Relaxed structures: amorphous Ni54Fe31B15

A learned potential made each cell by melting and quenching, and DFT then relaxed it at 0 K.

A cell of the glass, with its volume free (B14Fe30Ni52), relaxed in r2SCAN:
96
Lattice="9.9975 0 0 0 9.9975 0 0 0 9.9975" pbc="T T T"
Ni 4.535 1.731 0.115
Fe 6.91 7.272 0.223
Ni 0.753 7.36 0.178
Ni 1.062 9.899 0.24
B 2.274 1.491 0.647
Ni 0.655 3.028 0.61
B 8.973 6.874 0.816
Ni 1.923 5.068 1.069
Ni 4.365 5.262 1.122
Ni 8.96 1.077 1.186
Fe 6.229 3.119 1.291
Ni 2.956 7.225 1.292
Ni 7.072 9.401 1.416
Fe 3.167 9.768 1.438
Ni 3.081 3.073 1.476
Ni 7.992 5.009 1.461
B 1.508 8.465 1.642
Fe 5.084 7.942 1.654
B 0.002 4.685 1.796
Ni 9.553 8.674 1.854
Fe 5.206 0.709 2.217
Ni 1.245 1.52 2.312
Ni 7.825 7.182 2.463
Ni 0.913 6.613 2.587
Fe 5.879 5.828 2.744
Fe 9.151 2.872 2.831
Ni 4.647 3.594 3.024
Ni 7.237 1.312 3.06
Fe 1.379 3.88 3.215
B 8.041 9.073 3.163
Fe 3.268 5.639 3.31
Ni 1.533 9.42 3.367
Ni 9.412 0.457 3.522
Ni 9.133 5.337 3.539
Ni 3.811 8.793 3.468
Ni 7.04 3.901 3.562
Ni 6.18 8.426 3.645
Ni 3.38 1.361 3.659
Ni 9.446 7.75 4.233
Fe 2.078 7.563 4.527
Fe 1.143 1.505 4.671
Fe 5.632 2.269 4.723
B 8.583 3.947 4.798
Fe 7.146 6.509 4.793
Ni 3.063 3.565 4.908
Fe 5.132 4.887 5.032
Ni 1.221 5.48 5.103
Ni 7.72 9.552 5.078
Fe 5.169 9.954 5.081
Fe 8.304 1.868 5.187
Fe 4.604 7.273 5.19
B 3.143 5.649 5.538
Ni 2.883 9.786 5.637
B 3.865 1.631 5.683
Ni 0.225 3.378 5.722
Ni 0.443 9.399 5.703
Ni 8.917 5.518 6.006
B 0.415 7.167 6.006
B 6.373 8.329 6.029
Ni 6.991 3.916 6.093
Fe 8.49 7.877 6.526
Ni 2.174 2.147 6.625
B 0.086 1.519 6.749
Ni 4.584 3.205 6.832
Fe 2.427 7.352 6.807
Fe 6.343 0.825 6.926
Ni 2.326 4.435 7.154
Ni 4.292 5.74 7.24
Fe 6.534 6.432 7.181
Ni 8.72 0.061 7.302
Fe 4.604 8.551 7.314
Ni 8.209 2.364 7.475
Fe 1.638 0.186 7.715
Ni 4.075 0.942 7.72
B 5.89 4.509 7.739
Ni 0.526 5.877 7.652
Fe 0.468 8.239 8.024
Fe 0.216 3.445 8.065
Ni 8.077 4.641 8.108
Ni 6.848 8.659 8.136
Ni 6.147 2.76 8.681
Ni 8.554 6.832 8.699
Ni 9.794 1.327 8.919
Ni 2.378 2.421 8.944
Fe 2.515 6.2 9.006
Fe 4.098 4.082 9.132
Ni 2.832 8.535 9.102
B 1.675 4.317 9.189
Fe 4.764 6.927 9.331
B 3.087 0.479 9.432
Fe 7.22 0.789 9.406
Ni 8.801 9.029 9.615
Ni 6.32 5.024 9.662
Ni 5.094 9.444 9.695
Ni 9.804 5.151 9.835
Fe 8.288 3.108 9.959

A cell of the glass, with its volume free (B16Fe31Ni55), relaxed in r2SCAN:
102
Lattice="10.1606 0 0 0 10.1606 0 0 0 10.1606" pbc="T T T"
Fe 7.223 9.928 0.002
Fe 6.862 5.077 0.115
B 9.329 9.142 0.198
B 8.374 3.492 0.289
Ni 4.976 0.711 0.371
Ni 4.912 6.398 0.374
Fe 2.671 7.303 0.518
Ni 9.171 7.081 0.582
Fe 3.062 4.739 0.794
Ni 2.807 9.766 0.918
Ni 4.777 2.933 1.167
B 0.951 1.718 1.409
Ni 0.679 8.449 1.431
B 5.196 4.851 1.643
Fe 9.284 4.983 1.556
B 4.044 8.369 1.591
Fe 9.53 0.367 1.873
Fe 7 3.696 1.944
Fe 5.985 8.505 1.907
Fe 6.917 1.104 1.992
Ni 1.262 3.592 2.068
Fe 8.289 8.673 2.13
Ni 9.155 2.679 2.196
Ni 7.116 6.295 2.216
Ni 2.785 1.717 2.336
B 1.446 0.023 2.355
Fe 1.693 5.951 2.439
Ni 4.424 0.069 2.583
Fe 4.346 6.531 2.642
Ni 2.505 8.265 2.916
Ni 3.555 4.043 2.953
Ni 9.585 6.782 3.129
B 0.201 4.699 3.364
Ni 5.125 2.18 3.506
Fe 0.619 1.57 3.696
Fe 5.691 4.627 3.718
Ni 0.307 9.066 3.787
Ni 6.39 9.925 3.834
Ni 7.474 2.604 3.964
B 1.161 7.279 3.995
Ni 8.644 0.483 4.152
B 3.166 2.104 4.239
Ni 2.509 0.119 4.253
Fe 6.023 7.033 4.347
Fe 4.309 8.673 4.312
Fe 8.094 5.45 4.437
Ni 8.02 8.157 4.389
Ni 1.769 3.585 4.46
Fe 3.286 5.904 4.643
Ni 9.549 3.484 4.66
Ni 0.754 5.652 5.028
B 5.878 3.046 5.21
B 0.208 0.129 5.293
Ni 3.94 3.549 5.458
Ni 4.46 1.179 5.576
Ni 2.095 7.849 5.62
Fe 6.834 1.175 5.769
Fe 9.834 7.586 5.889
Fe 1.85 1.531 6.006
Ni 5.737 5.181 5.975
Ni 5.904 9.171 6.026
Ni 7.639 3.555 6.108
B 2.26 4.689 6.104
Ni 4.47 7.271 6.21
Fe 8.395 9.441 6.335
Fe 9.404 1.606 6.358
Ni 7.289 7.003 6.473
Ni 3.39 9.551 6.546
Ni 0.696 3.665 6.696
Fe 9.091 5.338 6.797
Ni 0.94 9.612 7.01
Ni 3.717 5.259 7.234
Fe 5.661 2.922 7.364
Ni 1.278 6.08 7.468
Fe 3.342 2.369 7.67
B 4.8 8.685 7.721
Ni 6.982 4.985 7.946
Ni 5.149 0.563 8.045
Ni 7.475 1.168 7.958
Ni 6.819 8.844 8.146
Fe 8.706 3.126 8.219
Ni 3.033 7.672 8.195
Fe 0.829 1.814 8.274
Ni 5.45 6.75 8.29
Fe 8.888 7.523 8.271
B 0.351 4.49 8.441
Ni 9.239 9.924 8.532
Fe 2.865 0.031 8.733
Ni 2.238 4.124 8.75
B 3.388 5.886 9.12
Fe 0.849 8.137 9.138
Ni 4.792 4.282 9.207
B 4.596 2.233 9.346
Ni 8.951 5.27 9.281
Ni 6.619 2.547 9.764
Ni 4.763 8.673 9.759
Ni 0.785 0.332 10.089
Ni 8.788 1.546 10.136
Ni 2.625 2.116 10.14
Ni 0.287 3.314 10.121
Ni 0.986 5.773 10.057
Ni 7.002 7.514 10.107

A cell of the glass, with its volume free (B14Fe31Ni53), relaxed in r2SCAN:
98
Lattice="10.0512 0 0 0 10.0512 0 0 0 10.0512" pbc="T T T"
Ni 3.832 2.307 0.004
Ni 4.33 5.008 0.053
Fe 2.189 4.372 0.279
Fe 4.572 7.338 0.316
Fe 8.54 9.214 0.288
B 7.742 1.235 0.375
Ni 1.748 0.495 0.475
Fe 4.286 9.954 0.513
Ni 6.226 2.93 1.136
Ni 8.6 2.904 1.056
Ni 8.401 5.306 1.078
B 9.051 7.231 1.095
Ni 0.655 8.449 1.074
Fe 2.405 6.63 1.185
Fe 1.064 2.551 1.328
Ni 6.961 7.415 1.293
B 0.274 4.552 1.421
Ni 6.619 0.333 1.746
B 5.46 8.7 1.727
Fe 9.396 0.701 1.77
B 4.871 1.579 1.79
Ni 5.905 5.212 1.932
Ni 3.971 3.516 2.024
B 3.826 5.523 2.071
Fe 2.923 8.837 2.073
B 7.438 3.99 2.43
B 1.243 0.219 2.523
Ni 2.934 1.329 2.451
Ni 0.265 6.35 2.459
Ni 8.804 8.439 2.679
Fe 1.85 4.36 2.918
Ni 4.655 7.22 2.87
Ni 7.774 2.098 3.123
Ni 9.331 4.181 3.219
Fe 7.665 6.263 3.287
Ni 4.765 10.012 3.252
Ni 0.531 1.949 3.513
Ni 6.584 8.508 3.483
Ni 1.007 8.574 3.58
Ni 5.37 2.356 3.687
Ni 2.463 6.498 3.724
Fe 4.425 4.934 4.005
Fe 9.116 0.217 4.204
Fe 3.051 2.757 4.288
Ni 6.846 4.252 4.374
B 0.725 5.463 4.456
Ni 9.464 7.03 4.589
Fe 3.179 8.637 4.552
Ni 6.761 0.555 4.734
Ni 1.901 0.521 4.798
Ni 5.931 6.57 4.983
Ni 0.899 3.509 5.145
Fe 8.626 2.646 5.168
Fe 4.306 0.93 5.506
B 7.751 6.275 5.515
Fe 7.753 8.576 5.571
Ni 5.272 8.779 5.633
Ni 9.147 4.887 5.691
B 0.391 1.481 5.757
Fe 2.627 4.884 5.781
Fe 0.154 9.007 5.932
Fe 4.701 3.711 6.038
Ni 1.367 6.904 5.967
Ni 3.803 6.864 5.994
Ni 6.551 2.379 6.242
Ni 2.395 2.231 6.572
Ni 8.549 0.872 6.665
Fe 6.83 4.82 6.773
Ni 9.068 6.894 6.93
Fe 2.581 8.848 6.862
Fe 6.241 0.097 7.257
Ni 9.943 2.832 7.266
Ni 6.697 7.358 7.34
Fe 0.919 5.019 7.547
Ni 0.909 0.469 7.554
Ni 4.596 1.914 7.639
Ni 4.911 5.772 7.745
Ni 8.644 8.995 7.936
Ni 4.509 8.251 8.038
Ni 3.255 3.99 8.088
Ni 8.565 4.954 8.222
Fe 0.683 7.761 8.256
Ni 3.125 0.452 8.445
Fe 7.772 2.564 8.377
Fe 2.738 6.379 8.423
Fe 5.675 3.654 8.719
B 7.689 0.459 8.808
Ni 1.726 2.41 8.935
Ni 8.392 7.104 9.26
B 0.553 9.471 9.349
Fe 9.625 1.251 9.368
Fe 6.382 8.775 9.405
Ni 5.941 1.213 9.483
Fe 9.963 3.771 9.501
Ni 6.505 5.816 9.481
Ni 2.55 8.472 9.561
B 7.512 4.126 9.777
Ni 0.435 6.09 9.969

A cell of the glass, with its volume free (B16Fe31Ni55), relaxed in r2SCAN:
102
Lattice="10.1667 0 0 0 10.1667 0 0 0 10.1667" pbc="T T T"
Fe 0.392 3.335 0.002
Ni 4.857 1.437 0.113
B 9.072 1.592 0.144
Ni 8.141 3.481 0.065
Fe 4.283 3.673 0.053
Ni 8.216 6.263 0.224
Ni 5.77 7.11 0.32
Ni 7.121 1.241 0.724
B 2.372 2.616 0.745
Fe 0.922 1.119 1.003
B 10.029 5.61 0.961
Fe 3.646 8.206 0.96
Fe 2.247 4.641 1.109
Fe 1.505 6.988 1.082
Ni 9.079 10.091 1.362
Fe 3.17 0.423 1.47
Fe 7.487 8.439 1.587
B 6.797 5.973 1.701
Ni 6.356 3.325 1.892
Ni 9.064 2.335 2.05
Fe 4.696 5.236 1.993
Ni 5.432 9.75 1.97
B 5.403 1.582 2.119
Ni 8.498 4.807 2.144
Ni 3.753 2.703 2.221
Ni 9.519 7.205 2.248
Fe 1.044 9.056 2.168
Ni 1.274 2.858 2.644
Ni 5.483 7.406 2.742
Ni 0.741 5.254 2.795
B 0.005 0.647 2.885
Ni 3.015 6.929 2.869
B 3.61 9.117 2.992
Fe 7.234 1.152 3.268
B 0.99 7.163 3.383
Fe 2.031 0.681 3.512
B 9.718 3.701 3.472
Fe 2.869 4.492 3.593
Fe 6.539 5.247 3.72
Ni 8.968 9.411 3.711
Ni 4.593 0.802 3.832
Ni 7.785 7.214 3.815
Ni 6.58 9.236 3.97
Ni 7.778 3.308 4.067
Fe 5.193 3.27 4.163
Ni 9.802 1.89 4.32
Ni 2.079 8.523 4.282
Fe 9.339 5.571 4.477
Ni 4.393 5.902 4.56
Ni 2.931 2.456 4.693
Ni 4.458 8.446 4.716
B 6.034 7.15 4.787
Ni 1.812 6.185 5.019
Ni 0.901 3.835 5.129
Ni 0.595 10.019 5.193
Fe 9.933 7.783 5.406
Ni 3.158 0.169 5.659
Fe 8.151 0.785 5.68
Ni 5.698 0.1 5.943
B 4.434 1.752 5.906
Fe 7.636 8.491 5.919
Ni 6.437 2.378 6.053
Ni 5.799 4.637 6.055
Fe 8.716 3.631 6.171
Fe 3.273 4.408 6.191
Fe 7.718 6.026 6.159
Ni 2.68 8.049 6.428
Fe 0.36 1.657 6.554
Ni 5.113 6.986 6.594
B 4.425 8.88 6.738
Fe 0.249 5.744 6.758
Ni 2.622 2.187 7.028
Ni 9.427 9.655 7.216
Ni 1.721 10.018 7.465
Ni 0.568 3.631 7.683
Ni 2.564 6.112 7.689
Ni 6.278 8.693 7.816
Ni 4.232 0.333 7.896
Fe 4.732 2.734 7.927
Ni 6.837 3.798 8.026
Fe 8.768 7.437 7.985
Ni 0.868 7.89 7.958
Ni 4.667 5.088 8.149
Fe 6.542 1.078 8.207
Fe 8.65 2.237 8.218
Ni 8.799 4.97 8.333
Ni 6.692 6.334 8.339
Ni 3.885 8.161 8.631
Fe 2.499 3.933 8.811
Ni 0.239 0.904 8.931
Fe 8.238 9.853 9.234
Ni 2.578 1.471 9.322
Ni 0.695 5.75 9.31
B 2.153 7.302 9.333
B 7.38 7.938 9.526
B 6.292 2.789 9.719
B 3.678 9.931 9.707
Ni 1.785 9.253 9.844
Fe 5.802 9.427 9.903
Ni 3.608 6.074 9.974
Ni 9.743 8.125 10.146
Ni 6.223 4.845 10.154
